Relaxed structures from a DFT study of the reaction N-TaCl4* + NH3 → N-TaCl3(NH2)* + HCl (co-reactant's ligand exchange; following N-H* + TaCl5 → N-TaCl4* + HCl; the grafted Ta is bonded to one N of the surface; one surface proton has also moved) on β-Si3N4(0001) with 6.0 NH2 and 6.0 NH per nm²

They can include metastable forms and reference structures, such as a clean host or a free molecule. Learned potentials proposed many of the starting structures, and made any amorphous part.

A slab (Cl3H46N70Si45Ta), relaxed in r2SCAN+rVV10 with the first 60 atoms held:
165
Lattice="13.1581 0 0 -6.5791 11.3953 0 0 0 25" pbc="T T F"
H 10.907 0.976 6
H 6.859 1.361 6
H 1.971 1.461 6
H 4.328 4.775 6
H 0.28 5.159 6
H 8.55 5.26 6
H -2.251 8.573 6
H 6.859 8.958 6
H 1.971 9.058 6
H 4.546 1.866 6.36
H -0.657 2.727 6.36
H 9.268 3.005 6.359
H -2.033 5.664 6.36
H 5.922 6.525 6.36
H 2.69 6.803 6.359
H 4.546 9.463 6.36
H -0.657 10.323 6.36
H -3.89 10.602 6.359
N 8.772 0 7.197
Si 10.487 0.212 7.197
Si 7.731 1.378 7.197
Si 1.52 2.207 7.197
N -0.203 2.392 7.197
N 4.609 2.426 7.197
N 8.752 2.779 7.197
N 2.193 3.798 7.197
Si 3.908 4.011 7.197
Si 1.152 5.177 7.197
Si 8.099 6.006 7.197
N -1.97 6.225 7.197
N 6.376 6.19 7.197
N 2.173 6.577 7.197
N -4.386 7.597 7.197
Si -2.672 7.809 7.197
Si 7.731 8.975 7.197
Si 1.52 9.804 7.197
N -0.203 9.989 7.197
N 4.609 10.023 7.197
N -4.406 10.375 7.197
N 4.386 0 8.649
N 10.985 1.02 8.649
N 1.97 1.372 8.649
N 6.782 1.406 8.649
Si 5.059 1.591 8.649
Si -1.152 2.42 8.649
Si 9.251 3.586 8.649
N -2.193 3.798 8.649
N 4.406 4.818 8.649
N 0.203 5.205 8.649
N 8.549 5.171 8.649
Si -1.52 5.39 8.649
Si 5.427 6.218 8.649
Si 2.672 7.384 8.649
N 4.386 7.597 8.649
N -2.173 8.617 8.649
N 1.97 8.969 8.649
N 6.782 9.003 8.649
Si 5.059 9.188 8.649
Si -1.152 10.017 8.649
Si -3.908 11.183 8.649
Si 10.492 0.2 10.105
Si 7.739 1.39 10.105
Si 1.503 2.205 10.102
N -0.22 2.396 10.097
N 4.619 2.419 10.097
N 8.763 2.79 10.093
N 2.189 3.798 10.126
Si 3.911 3.998 10.099
Si 1.154 5.18 10.098
Si 8.09 6.007 10.103
N -1.963 6.214 10.092
N 6.362 6.185 10.093
N 2.191 6.579 10.102
N -4.387 7.598 10.124
Si -2.667 7.802 10.104
Si 7.74 8.99 10.103
Si 1.5 9.807 10.103
N -0.221 9.988 10.095
N 4.615 10.006 10.099
N -4.399 10.393 10.095
N 2.193 11.391 10.124
Si 2.7 7.432 11.511
N 4.387 0.008 11.644
N 10.991 0.996 11.559
N 1.956 1.384 11.555
N 6.8 1.424 11.554
Si 5.087 1.589 11.559
Si -1.169 2.403 11.559
Si 9.241 3.598 11.561
N 10.963 3.797 11.647
N 4.383 4.822 11.555
N 0.211 5.236 11.554
N 8.533 5.175 11.554
Si -1.523 5.388 11.554
Si 5.43 6.202 11.556
N 4.399 7.597 11.648
N -2.17 8.603 11.554
N 1.936 8.958 11.562
N 6.802 9.021 11.558
Si 5.09 9.195 11.563
Si -1.167 10.009 11.56
Si -3.908 11.204 11.557
N -0.152 2.426 12.932
N 4.583 2.466 12.941
N 8.744 2.727 12.938
N 6.425 6.216 12.94
N -2.02 6.256 12.934
N -0.164 10.019 12.934
N 4.554 10.045 12.939
N -4.403 10.336 12.937
Si 10.47 0.227 13.032
Si 7.719 1.361 13.034
Si 1.54 2.206 13.021
Si 3.909 4.019 13.017
Si 1.089 5.102 13.023
Si 8.125 6.01 13.023
N 2.191 6.554 13.007
Si -2.678 7.835 13.029
Si 7.735 8.97 13.027
Si 1.525 9.812 13.038
N 2.189 11.392 13.143
N 2.196 3.812 13.153
N -4.383 7.6 13.166
H 3.051 6.277 13.533
H 9.479 2.703 13.644
H -2.439 5.627 13.62
H 6.095 6.915 13.608
H 1.817 7.314 13.64
H -3.653 10.299 13.628
H 4.217 1.835 13.652
H -0.537 3.009 13.671
H 4.266 9.42 13.687
H -0.531 10.64 13.653
N 10.891 1.105 14.45
N 6.747 1.286 14.439
N 2.11 1.409 14.434
N 4.264 5.002 14.383
N 0.132 5.132 14.428
N 8.69 5.186 14.426
N -2.257 8.727 14.433
N 1.92 8.88 14.415
N 6.755 8.891 14.426
H -0.559 5.866 14.506
H 1.812 0.459 14.599
H 11.873 1.252 14.635
H 8.367 4.246 14.598
H 5.21 5.3 14.564
H 6.073 9.597 14.648
H 6.116 2.028 14.691
H -1.293 8.924 14.657
H 7.091 0.774 15.239
H 3.754 4.833 15.238
H 10.426 0.714 15.266
H 2.092 1.956 15.283
H 0.643 5.048 15.298
H 8.701 5.733 15.275
H -2.766 8.485 15.272
H 7.144 8.479 15.259
Ta 2.108 8.889 16.222
Cl 4.312 8.016 16.42
Cl 0.063 9.975 16.782
N 2.944 10.6 16.876
Cl 1.273 6.854 17.108
H 3.898 10.637 17.203
H 2.402 11.362 17.257
